Relaxed structures: amorphous Si58Al21Li21 oxide

A learned potential made each cell by melting and quenching, and DFT then relaxed it at 0 K.

A cell of the glass, with its volume free (Al8Li8O60Si22), relaxed in r2SCAN+rVV10:
98
Lattice="11.2346 0 0 0 11.2346 0 0 0 11.2346" pbc="T T T"
O 5.154 7.376 0.054
O 2.938 0.544 0.327
O 8.069 1.403 0.631
Al 8.572 3.04 0.572
O 0.338 5.102 0.741
Si 1.266 8.538 0.662
Si 1.904 5.565 0.82
O 7.479 6.463 0.843
Li 0.95 0.421 1.221
O 1.914 7.164 1.155
Si 5.943 6.699 1.316
O 9.546 9.528 1.499
O 4.346 2.691 1.744
O 5.267 5.27 1.671
Al 3.54 1.147 1.9
O 0.915 9.575 1.905
O 2.693 4.789 1.981
O 9.212 3.695 2.051
Li 10.579 5.859 2.236
Si 4.194 4.185 2.252
O 6.066 7.74 2.536
O 1.896 1.436 2.581
Si 10.679 9.198 2.56
O 4.302 11.071 2.673
O 10.822 7.595 3.063
O 10.739 2.022 3.469
Si 9.912 3.442 3.485
O 11.091 4.648 3.613
Si 1.058 1.771 3.908
O 4.339 4.247 3.891
O 4.255 6.882 4.075
Si 5.646 7.716 4.093
O 10.387 9.684 4.095
Al 4.107 10.237 4.128
O 2.697 9.198 4.402
Si 10.601 8.129 4.644
O 1.562 3.076 4.74
O 5.477 9.208 4.679
O 8.996 3.582 4.803
Si 3.783 5.497 4.762
Si 0.885 4.544 4.93
O 2.16 5.554 4.901
O 1.178 0.561 4.987
O 6.758 6.899 4.984
O 9.348 7.363 5.2
O 3.837 0.197 5.43
O 0.603 8.036 5.644
Li 6.436 5.057 5.787
Si 2.084 8.705 5.783
Si 2.351 0.281 6.067
Si 8.011 7.086 6.077
O 11.154 4.72 6.195
O 4.591 5.448 6.177
Al 9.447 4.311 6.361
Li 6.495 9.568 6.352
O 8.189 5.555 6.603
O 2.961 7.735 6.713
Li 4.92 0.889 6.755
O 1.974 10.061 6.773
O 7.721 8.29 7.056
O 2.466 1.445 7.179
Al 3.74 6.343 7.429
O 5.873 10.815 7.614
O 9.312 3.297 7.785
O 2.755 5.09 8.002
Li 3.409 8.942 8.132
O 10.977 1.376 8.58
Al 1.537 1.745 8.573
O 4.504 7.285 8.68
Li 8.293 9.091 8.655
Si 9.642 2.329 8.976
Si 5.665 10.455 9.141
O 1.678 0.097 9.35
O 8.557 1.181 9.314
Si 1.916 4.751 9.282
O 0.438 5.451 9.253
O 10.238 9.507 9.25
O 4.045 10.355 9.429
Al 11.151 10.988 9.363
O 1.703 3.157 9.475
O 6.855 6.373 9.544
Li 10.694 7.322 9.476
O 6.286 8.976 9.484
Si 5.677 7.477 9.748
O 6.253 0.294 10.2
O 9.355 5.983 10.324
O 9.956 3.148 10.419
Si 2.807 10.726 10.404
Al 10.647 4.83 10.505
Si 7.814 0.46 10.611
O 2.646 5.311 10.64
Si 7.806 5.683 10.681
O 8.383 10.171 10.699
O 2.247 9.271 10.846
O 7.55 4.12 10.918
Si 9.94 9.695 11.093
O 10.891 11.067 11.099
O 11.035 8.294 11.197

A cell of the glass, with its volume free (Al8Li8O60Si22), relaxed in r2SCAN+rVV10:
98
Lattice="10.6189 0 0 0 10.6189 0 0 0 10.6189" pbc="T T T"
Si 5.502 3.085 0.316
O 4.918 9.441 0.418
Si 6.081 8.289 0.63
Li 0.467 3.287 0.843
O 5.329 6.774 0.843
O 1.199 7.133 0.919
O 9.187 8.261 0.856
O 1.816 1.951 1.057
O 2.514 10.092 1.37
O 7.908 10.456 1.515
Al 9.205 1.007 1.593
Si 4.02 9.683 1.79
O 6.009 3.189 1.85
Li 0.252 8.609 1.979
Si 8.275 8.957 1.966
Si 1.633 0.703 2.066
O 6.76 8.341 2.114
O 0.093 0.226 2.169
O 0.647 4.725 2.226
Si 1.463 6.174 2.227
Li 6.589 1.034 2.269
O 2.992 5.712 2.294
Al 4.416 6.618 2.446
O 8.27 2.071 2.602
O 4.017 8.306 2.604
O 4.797 0.185 2.686
Al 7.422 3.547 2.989
O 8.848 4.588 2.994
O 0.89 7.15 3.385
O 9.012 8.921 3.415
O 2.296 0.923 3.536
Si 10.305 4.234 3.487
O 5.47 6.427 3.777
O 0.1 2.656 3.856
Al 3.884 0.509 4.167
Li 5.276 8.35 4.226
O 6.696 4.18 4.466
O 0.275 4.947 4.824
O 9.388 0.465 4.911
Li 2.329 2.46 4.86
Si 9.285 9.473 4.925
Si 6.026 5.529 5.016
Al 0.259 7.17 5.034
O 4.159 9.668 5.139
Si 10.158 1.848 5.175
O 4.149 1.777 5.28
O 9.236 6.756 5.437
O 0.068 8.902 5.472
O 9.015 2.841 5.755
O 4.732 5.134 5.894
O 8.014 9.026 5.897
O 2.393 4.032 6.011
O 6.769 6.614 6.003
O 0.854 1.629 6.169
Si 1.07 4.981 6.259
O 1.287 6.574 6.357
Si 8.151 7.371 6.429
O 6.766 1.622 6.666
Si 3.765 9.634 6.71
Al 5.02 1.707 6.774
Si 3.763 4.368 6.882
O 2.214 10.107 6.94
Si 8.001 2.6 6.995
O 3.872 8.088 7.16
O 0.233 4.262 7.448
Li 7.313 10.267 7.377
O 4.74 0.056 7.542
Si 1.424 0.806 7.507
Li 0.434 8.837 7.486
O 4.448 3.128 7.617
O 7.589 4 7.723
O 3.13 5.464 7.921
O 8.525 7.494 7.974
O 8.879 1.857 8.124
O 0.144 0.202 8.268
Si 3.582 6.973 8.29
O 2.38 1.498 8.583
O 5.044 6.72 8.933
O 8.427 10.086 9.03
Si 9.437 0.707 9.111
Si 0.228 4.432 9.058
Si 7.806 4.05 9.343
O 2.525 7.597 9.339
O 0.422 5.97 9.361
O 0.013 8.445 9.403
Li 4.639 0.273 9.536
Al 8.767 8.385 9.561
O 9.39 4.037 9.71
O 1.39 3.637 9.831
O 7.177 5.435 9.933
Si 1.02 7.329 9.926
O 6.877 2.872 10.024
O 7.02 8.171 10.025
Al 2.568 2.34 10.111
Si 5.627 5.827 10.11
O 4.332 2.015 10.514
O 4.798 4.496 10.46
O 9.712 1.352 10.557

A cell of the glass, with its volume free (Al8Li8O60Si22), relaxed in r2SCAN+rVV10:
98
Lattice="10.9229 0 0 0 10.9229 0 0 0 10.9229" pbc="T T T"
O 4.299 0.958 0.338
O 8.002 3.104 0.608
O 2.302 7.069 0.713
O 7.859 10.303 0.66
O 1.859 10.555 0.956
O 5.068 5.259 1.2
O 10.39 9.746 1.184
Si 3.343 0.138 1.356
Li 6.133 10.907 1.412
Si 9.183 6.217 1.48
O 8.495 7.635 1.745
O 4.374 9.851 1.722
Li 0.689 2.107 1.924
O 10.299 3.367 1.923
O 10.745 6.129 1.916
Al 8.832 9.295 1.895
Si 8.696 3.435 2.017
Si 0.728 10.099 2.149
O 8.418 5.022 2.369
Al 2.033 7.26 2.402
O 6.243 3.467 2.627
O 3.172 0.999 2.699
Si 5.335 4.805 2.723
Al 0.213 4.671 2.869
O 0.419 0.486 3.045
O 1.236 8.784 2.951
Si 4.588 8.916 3.036
O 3.597 7.703 3.148
O 6.144 8.594 3.07
O 5.94 0.945 3.239
O 8.32 2.273 3.213
O 1.516 3.359 3.159
O 3.987 4.185 3.351
O 1.817 5.791 3.437
Si 6.727 2.307 3.609
O 5.937 5.837 3.747
O 9.063 9.563 3.742
Li 9.618 0.651 3.831
Li 1.755 1.546 3.906
Si 2.518 4.39 3.906
Al 4.339 0.821 3.974
Al 6.322 7.384 4.327
O 4.371 9.993 4.396
O 10.457 4.776 4.472
O 7.865 7.479 5.04
O 10.399 7.459 4.994
Si 9.092 8.497 5.019
O 6.353 2.578 5.149
O 3.438 1.633 5.183
Li 1.278 8.28 5.203
O 2.502 4.078 5.498
Si 10.383 5.884 5.594
O 5.33 7.989 5.685
Si 4.791 9.451 5.997
Si 3.109 2.788 6.265
O 9.11 5.576 6.538
O 9.186 9.196 6.525
Si 6.066 3.052 6.683
O 0.698 5.885 6.664
O 5.85 10.523 6.662
Li 7.317 6.504 6.804
O 3.494 9.735 6.835
O 9.275 2.425 7.036
O 4.491 3.257 6.965
O 6.914 4.363 6.984
Al 8.624 4.078 7.19
O 1.432 8.285 7.186
O 2.023 2.163 7.279
O 6.625 1.86 7.648
Si 0.763 6.978 7.865
Si 5.9 0.468 8.044
Si 8.987 8.479 8.028
Al 2.435 9.374 8.125
O 7.62 7.71 8.211
O 10.235 7.493 8.367
Si 9.449 2.216 8.641
O 4.495 0.992 8.701
Si 1.517 1.472 8.655
O 1.494 10.777 8.673
O 8.888 3.76 8.978
O 0.06 2.015 9.051
O 1.554 6.388 9.138
O 6.653 10.572 9.224
O 9.164 9.619 9.26
O 3.026 8.5 9.509
O 8.666 1.176 9.597
O 2.436 2.069 9.86
O 6.52 5.154 9.929
O 3.998 5.981 9.884
Li 7.438 6.901 9.86
Si 4.035 1.918 9.969
Si 8.092 10.632 9.985
Si 2.735 7.015 10.098
O 4.69 3.358 10.211
Li 0.168 9.915 10.204
Al 8.036 4.4 10.381
Si 5.039 4.938 10.526
O 8.89 5.843 10.847

A cell of the glass, with its volume free (Al8Li8O60Si22), relaxed in r2SCAN+rVV10:
98
Lattice="11.0066 0 0 0 11.0066 0 0 0 11.0066" pbc="T T T"
Li 7.155 5.034 0.002
O 5.945 0.434 0.153
O 9.891 8.1 0.235
Al 3.401 5.234 0.409
O 7.097 6.949 0.373
Li 5.43 2.585 0.726
O 0.237 4.269 0.68
Si 5.652 7.535 0.756
Si 9.568 4.343 0.989
O 4.379 6.569 1.034
O 3.496 10.218 1.025
O 8.263 10.862 1.012
Al 8.674 7.31 1.194
O 6.206 4.26 1.368
O 9.249 5.755 1.605
O 2.628 5.122 2.046
O 5.772 8.489 2.034
O 9.192 3.207 2.058
O 1.687 2.297 2.182
Al 1.274 3.978 2.228
O 2.601 8.13 2.414
Si 7.985 0.263 2.545
Si 3.069 9.692 2.502
O 7.276 1.71 2.734
O 8.271 8.057 2.721
Al 3.391 6.625 2.782
Si 5.752 4.37 2.87
O 1.677 10.631 2.929
O 9.463 0.338 3.248
O 4.694 3.157 3.16
Si 6.865 8.655 3.246
Si 8.13 3.004 3.251
Si 1.705 1.22 3.362
O 5.063 5.798 3.373
Li 10.757 9.651 3.391
O 7.05 10.267 3.432
O 0.239 4.303 3.515
O 4.098 9.959 3.684
O 7.111 4.145 3.797
O 3.014 1.436 4.312
O 0.467 1.381 4.419
Li 9.124 7.308 4.518
Si 9.891 1.23 4.573
Si 4.268 2.463 4.59
O 9.01 2.604 4.568
O 6.367 7.954 4.601
O 3.414 7.033 4.704
Li 5.455 10.781 4.725
Si 10.886 5.018 4.909
O 0.942 6.287 4.914
Al 5.2 6.725 4.919
O 9.813 9.025 4.933
O 9.392 5.545 5.081
Li 3.18 10.594 5.141
O 5.443 1.702 5.313
O 3.615 3.704 5.439
Si 2.161 6.815 5.792
O 9.457 0.489 5.915
Li 8.316 4.206 5.892
O 0.263 4.033 6.16
Si 9.531 9.886 6.228
O 5.297 5.639 6.25
O 4.406 10.461 6.521
Si 3.994 4.732 6.614
O 1.65 8.124 6.574
O 2.729 5.731 6.862
Li 5.291 1.036 6.999
O 8.132 9.584 7.033
O 10.716 9.795 7.324
Al 10.606 3.712 7.668
O 8.93 3.45 7.797
Si 1.047 9.055 7.771
Si 3.778 9.955 7.882
O 4.3 3.88 7.959
O 2.17 10.187 7.971
O 3.999 8.315 8.113
O 6.591 7.904 8.304
Si 7.889 8.866 8.457
O 9.134 7.894 8.757
Si 5.166 7.641 8.966
O 0.575 3.716 9.068
O 4.416 10.74 9.128
O 0.711 8.29 9.163
Al 8.113 3.151 9.312
Si 5.028 4.414 9.297
O 4.947 6.084 9.337
O 6.549 3.952 9.361
O 10.601 6.019 9.745
O 7.606 9.912 9.662
O 7.992 1.507 9.836
Si 10.362 7.631 9.783
Si 0.693 4.901 10.135
O 2.106 5.568 10.356
O 5.154 8.477 10.467
Si 7.471 0.224 10.617
O 4.24 3.919 10.625
O 8.835 4.074 10.611
Al 4.638 10.343 10.787

A cell of the glass, with its volume free (Al8Li8O62Si23), relaxed in r2SCAN+rVV10:
101
Lattice="10.7846 0 0 0 10.7846 0 0 0 10.7846" pbc="T T T"
O 2.613 3.859 0.048
Li 6.689 3.339 0.147
O 8.039 8.542 0.346
O 2.998 6.399 0.566
Si 9.602 8.166 0.559
Si 2.304 2.38 0.687
Si 3.027 8.013 0.684
O 9.624 6.576 0.837
O 4.975 4.59 0.93
O 6.074 6.973 1.044
O 1.64 8.657 1.225
Si 5.029 1.673 1.379
O 0.866 2.291 1.37
O 5.189 0.09 1.537
Al 10.106 3.079 1.492
O 7.492 4.891 1.553
O 4.13 8.497 1.735
O 3.498 2.101 1.832
Si 6.008 5.525 1.778
O 9.952 9.099 1.842
O 6.187 2.45 2.233
Al 8.912 5.733 2.226
O 8.817 2.198 2.334
Li 7.995 8.916 2.543
Si 0.688 9.074 2.516
Si 4.954 9.629 2.545
O 10.213 4.553 2.63
Li 2.507 0.79 2.961
O 6.302 9.099 3.149
Si 7.499 2.498 3.223
O 1.033 10.463 3.18
O 5.407 5.702 3.25
O 8.25 6.917 3.394
O 0.54 7.758 3.468
O 2.51 6.175 3.731
O 3.873 10.158 3.667
O 1.697 3.254 3.91
Li 5.873 7.503 3.912
O 7.647 3.947 3.992
Al 0.318 4.266 4.183
Al 4.036 5.657 4.35
Li 0.164 0.743 4.449
O 7.209 1.506 4.481
O 3.726 1.692 4.616
Si 1.421 6.987 4.592
Si 8.281 7.138 5.015
Si 4.002 0.147 5.097
Si 2.799 2.957 5.055
O 9.936 3.431 5.189
O 3.758 4.232 5.348
O 0.58 5.693 5.328
O 4.47 7.059 5.295
O 9.335 8.298 5.331
Si 8.505 4.145 5.367
O 8.716 5.731 5.66
O 6.877 7.635 5.697
O 5.488 10.694 5.653
Si 6.868 0.695 5.849
O 1.772 7.979 5.776
O 0.011 10.339 5.901
O 8.123 10.508 6.008
O 2.898 10.535 6.138
O 1.877 2.487 6.322
Si 9.405 9.613 6.284
Al 1.543 9.566 6.428
Si 5.487 7.233 6.512
O 7.674 3.638 6.606
Al 0.39 5.517 7.23
O 5.726 5.792 7.188
O 6.666 1.48 7.278
Li 3.846 4.901 7.398
O 4.865 8.283 7.596
O 1.893 4.695 7.666
Si 2.005 3.073 7.837
O 9.402 9.143 7.831
Si 7.494 2.728 7.904
O 0.129 7.005 8.017
O 9.984 4.582 8.192
O 1.232 9.426 8.163
O 3.498 2.688 8.313
O 8.898 2.197 8.53
Si 10.738 8.497 8.513
O 0.761 2.531 8.759
Al 6.097 5.309 8.802
O 4.352 10.642 8.753
Si 10.085 3.203 9.046
O 6.766 3.689 8.995
Si 4.592 9.089 8.991
Al 4.064 1.435 9.389
O 4.414 5.333 9.353
O 7.239 6.432 9.565
Li 2.026 10.243 9.7
Li 9.205 5.587 9.854
O 5.885 8.763 9.891
O 3.309 8.609 9.952
O 10.514 8.576 10.105
O 2.599 1.186 10.404
O 5.241 2.009 10.594
O 9.759 3.583 10.606
Si 6.808 7.651 10.56
Si 3.705 5.056 10.774

A cell of the glass, with its volume free (Al8Li8O60Si22), relaxed in r2SCAN+rVV10:
98
Lattice="10.8736 0 0 0 10.8736 0 0 0 10.8736" pbc="T T T"
O 3.825 4.149 0.113
Si 8.786 2.026 0.218
Li 5.854 3.126 0.179
O 9.772 5.425 0.284
Si 10.342 10.473 0.319
O 7.252 1.448 0.406
O 9.792 0.966 0.983
O 4.848 6.578 0.975
O 5.383 10.463 1.14
Li 2.217 4.199 1.228
O 8.801 3.224 1.347
Si 3.749 10.289 1.293
O 0.258 9.548 1.384
Si 6.267 0.887 1.593
Si 9.79 4.545 1.581
O 9.139 7.931 1.553
O 3.414 8.738 1.672
O 5.261 2.148 1.817
O 0.409 4.077 1.969
Si 4.032 7.329 2.121
O 3.221 0.407 2.424
Si 10.443 8.425 2.377
O 2.881 6.255 2.533
O 0.455 7.061 2.525
O 2.654 3.22 2.794
O 7.148 0.542 2.928
Al 3.838 2.001 2.891
Li 8.605 2.019 2.979
O 9.158 5.115 2.979
Al 1.15 3.627 3.489
Si 1.645 6.61 3.516
O 4.886 7.659 3.452
O 6.846 5.937 3.704
O 10.298 9.087 3.833
Si 8.022 4.879 4.087
O 7.218 8.706 4.079
Si 6.304 7.388 4.209
O 7.689 3.282 4.272
Al 6.776 10.382 4.319
O 0.125 2.539 4.41
O 1.321 5.249 4.413
O 1.966 7.882 4.48
Li 3.6 9.043 4.543
O 4.34 1.946 4.556
O 5.093 10.33 4.842
Al 0.422 8.52 5.13
Si 4.249 0.686 5.509
O 8.559 5.285 5.575
O 10.619 6.938 5.582
O 2.747 10.866 5.634
O 7.485 0.541 5.701
Al 7.721 2.395 5.804
O 5.931 7.192 5.78
Si 10.865 2.526 6.018
Al 0.9 5.523 6.273
O 9.318 2.499 6.535
Si 9.341 6.377 6.454
O 0.7 9.473 6.534
O 0.798 3.784 6.609
O 0.657 1.24 6.812
Si 1.601 10.777 6.785
O 8.38 7.564 6.904
O 4.673 1.136 7.011
Si 6.752 7.763 7.037
O 6.675 2.943 7.099
O 6.61 9.358 7.112
O 2.115 6.304 7.23
Si 7.626 10.619 7.252
O 10.292 5.699 7.558
O 9.121 10.365 7.622
Si 5.803 1.845 7.939
Li 10.178 8.992 8.244
O 2.326 10.683 8.223
O 6.908 0.722 8.326
Li 9.799 1.094 8.302
Li 8.358 3.521 8.306
O 3.039 4.103 8.334
O 6.267 6.931 8.31
Li 1.19 3.337 8.517
Si 2.403 5.577 8.635
O 8.356 5.319 8.994
O 5.139 2.391 9.302
O 1.028 5.213 9.458
Al 10.165 5.781 9.453
Si 7.106 6.178 9.487
O 9.192 2.375 9.605
Al 3.567 3.056 9.587
O 3.498 6.363 9.59
Si 2.043 0.368 9.71
O 10.014 7.561 9.682
O 2.201 1.981 9.764
O 0.468 10.856 9.964
O 5.988 5.159 10.122
O 7.503 7.384 10.506
Si 4.49 5.6 10.618
O 9.043 9.699 10.587
O 3.051 10.535 10.726
Si 8.94 8.062 10.807
